Relaxed surfaces of PbCdNi2 (Fm-3m)

Miller indices refer to the conventional cell with roughly a = 6.2 Å. A slab's termination, or an adsorbate's site, needn't be the most stable one. Unless it was free, the lattice is the bulk crystal's, which may come from another functional.

A (210) slab (16 Cd, 32 Ni and 16 Pb atoms), relaxed in r2SCAN+rVV10 with the first 20 atoms held:
64
Lattice="7.7065 0 0 -2.5688 11.4881 0 0 0 25.676" pbc="T T F"
Ni 0 1.723 11.431
Ni 1.284 4.595 11.431
Ni 2.569 7.467 11.431
Ni 3.853 10.339 11.431
Pb 5.138 1.149 12.135
Cd 6.422 4.021 12.135
Pb 0 6.893 12.135
Cd 1.284 9.765 12.135
Ni 2.569 0.574 12.838
Ni 3.853 3.446 12.838
Ni 5.138 6.318 12.838
Ni -1.284 9.19 12.838
Cd 0 0 13.542
Pb 1.284 2.872 13.542
Cd 2.569 5.744 13.542
Pb 3.853 8.616 13.542
Ni 6.422 2.298 14.245
Ni 0 5.17 14.245
Ni 1.284 8.042 14.245
Ni 2.569 10.914 14.245
Cd 2.804 5.51 7.118
Cd -1.917 11.183 7.38
Pb 3.109 1.381 7.683
Pb -1.599 7.995 7.732
Pb 6.861 3.731 8.285
Ni 5.098 5.676 8.317
Ni 3.97 3.63 8.454
Ni 3.517 7.371 8.839
Ni 1.666 3.989 8.95
Pb 1.997 9.434 8.926
Ni 0.72 1.742 9.021
Ni 4.554 9.731 9.045
Cd 6.074 0.685 9.162
Cd 0.989 6.495 9.195
Ni 3.716 0.057 10.161
Ni -1.241 5.713 10.222
Ni -0.185 8.69 10.156
Ni 5.202 2.866 10.259
Pb 3.777 5.211 10.642
Pb -1.37 10.981 10.612
Cd 2.577 2.351 10.721
Cd 5.094 7.987 10.79
Cd -1.241 7.522 14.886
Cd 3.845 1.67 14.955
Pb 0.076 10.298 15.035
Pb 5.223 4.528 15.064
Ni 1.22 1.155 15.417
Ni 2.706 3.963 15.515
Ni 4.038 6.819 15.52
Ni 5.094 9.795 15.454
Cd 0.348 3.336 16.514
Cd 2.864 9.014 16.481
Ni -0.701 5.778 16.631
Ni 4.756 0.031 16.726
Ni 5.702 2.278 16.655
Pb 1.856 6.075 16.75
Ni 0.336 8.138 16.837
Ni 2.452 0.391 17.222
Pb 7.268 0.29 17.391
Ni -1.245 9.833 17.359
Pb 5.453 7.514 17.944
Pb 3.313 2.64 17.993
Cd 5.77 4.326 18.296
Cd 1.049 9.998 18.558

A (110) slab (7 Cd, 14 Ni and 7 Pb atoms), relaxed in r2SCAN+rVV10:
28
Lattice="4.4493 0 0 0 6.2923 0 0 0 27.768" pbc="T T F"
Pb 0 0 6.914
Cd 0 3.146 7.066
Ni 2.225 1.458 7.43
Ni 2.225 4.834 7.43
Ni 0 1.493 9.343
Ni 0 4.8 9.343
Pb 2.225 3.146 9.417
Cd 2.225 0 9.538
Cd 0 3.146 11.593
Pb 0 0 11.674
Ni 2.225 1.611 11.698
Ni 2.225 4.681 11.698
Cd 2.225 0 13.884
Ni 0 1.614 13.884
Pb 2.225 3.146 13.884
Ni 0 4.678 13.884
Pb 0 0 16.094
Ni 2.225 1.611 16.07
Ni 2.225 4.681 16.07
Cd 0 3.146 16.175
Cd 2.225 0 18.23
Ni 0 1.493 18.425
Pb 2.225 3.146 18.351
Ni 0 4.8 18.425
Ni 2.225 1.458 20.338
Ni 2.225 4.834 20.338
Cd 0 3.146 20.702
Pb 0 0 20.854

A (111) slab (4 Cd, 8 Ni and 4 Pb atoms), relaxed in r2SCAN+rVV10 with the first 6 atoms held:
16
Lattice="4.4493 0 0 -2.2247 3.8532 0 0 0 28.0432" pbc="T T F"
Ni 2.225 1.284 11.751
Cd 0 0 12.659
Ni 0 2.569 13.568
Pb 2.225 1.284 14.476
Ni 0 0 15.384
Cd 0 2.569 16.292
Pb 2.223 3.852 7.086
Ni -0.002 2.567 8.259
Cd 2.222 1.283 8.893
Ni 2.222 3.852 9.918
Pb -0.001 2.568 10.841
Ni 2.224 1.284 17.134
Pb 2.224 3.853 18.066
Ni 2.225 1.284 19.682
Ni 0.001 0 20.485
Cd 0.001 2.569 20.593

A (331) slab (16 Cd, 32 Ni and 16 Pb atoms), relaxed in r2SCAN+rVV10 with the first 22 atoms held:
64
Lattice="8.8987 0 0 2.2247 9.6971 0 0 0 25.9684" pbc="T T F"
Cd 4.449 4.083 11.18
Cd 8.899 4.083 11.18
Ni 2.225 2.552 11.541
Ni 6.674 2.552 11.541
Pb 4.449 1.021 11.902
Pb 8.899 1.021 11.902
Ni 4.449 9.187 12.262
Ni 8.899 9.187 12.262
Cd 2.225 7.656 12.623
Cd 6.674 7.656 12.623
Ni 4.449 6.124 12.984
Ni 8.899 6.124 12.984
Pb 2.225 4.593 13.345
Pb 6.674 4.593 13.345
Ni 4.449 3.062 13.706
Ni 8.899 3.062 13.706
Cd 2.225 1.531 14.067
Cd 6.674 1.531 14.067
Ni 0 0 14.428
Ni 4.449 0 14.428
Pb 4.449 8.166 14.789
Pb 8.899 8.166 14.789
Pb 8.852 0.001 7.411
Pb 6.725 9.683 7.425
Ni 2.232 1.22 7.569
Cd 2.229 6.687 8.147
Cd 6.673 6.666 8.185
Ni 8.901 8.249 8.205
Ni 4.452 8.288 8.199
Pb 2.22 3.63 8.588
Pb 6.68 3.604 8.708
Ni 4.44 5.182 8.861
Ni 8.906 5.167 8.859
Ni 8.992 2.13 9.309
Ni 4.366 2.169 9.28
Cd 6.667 0.708 9.628
Cd 2.242 0.533 9.898
Ni 2.131 8.795 10.053
Ni 6.785 8.753 10.081
Pb 4.435 7.17 10.501
Pb 8.923 7.154 10.517
Ni 2.222 5.45 10.708
Ni 6.679 5.547 10.806
Ni 2.218 6.651 15.272
Ni 6.681 6.674 15.317
Cd 4.452 5.121 15.405
Cd 8.9 5.105 15.452
Ni 2.288 3.655 15.852
Ni 6.621 3.678 15.867
Pb 8.902 2.062 16.066
Pb 4.454 1.887 16.346
Ni 2.12 0.329 16.69
Ni 6.792 0.332 16.669
Ni 4.494 7.023 17.141
Ni 8.881 7.007 17.156
Cd 2.23 8.547 17.331
Cd 6.687 8.664 17.26
Ni 4.472 4.113 17.692
Ni 8.902 4.058 17.788
Pb 2.236 5.588 17.946
Pb 6.686 5.62 17.975
Ni 8.913 1.201 18.327
Cd 2.233 2.498 18.398
Cd 6.689 2.502 18.39
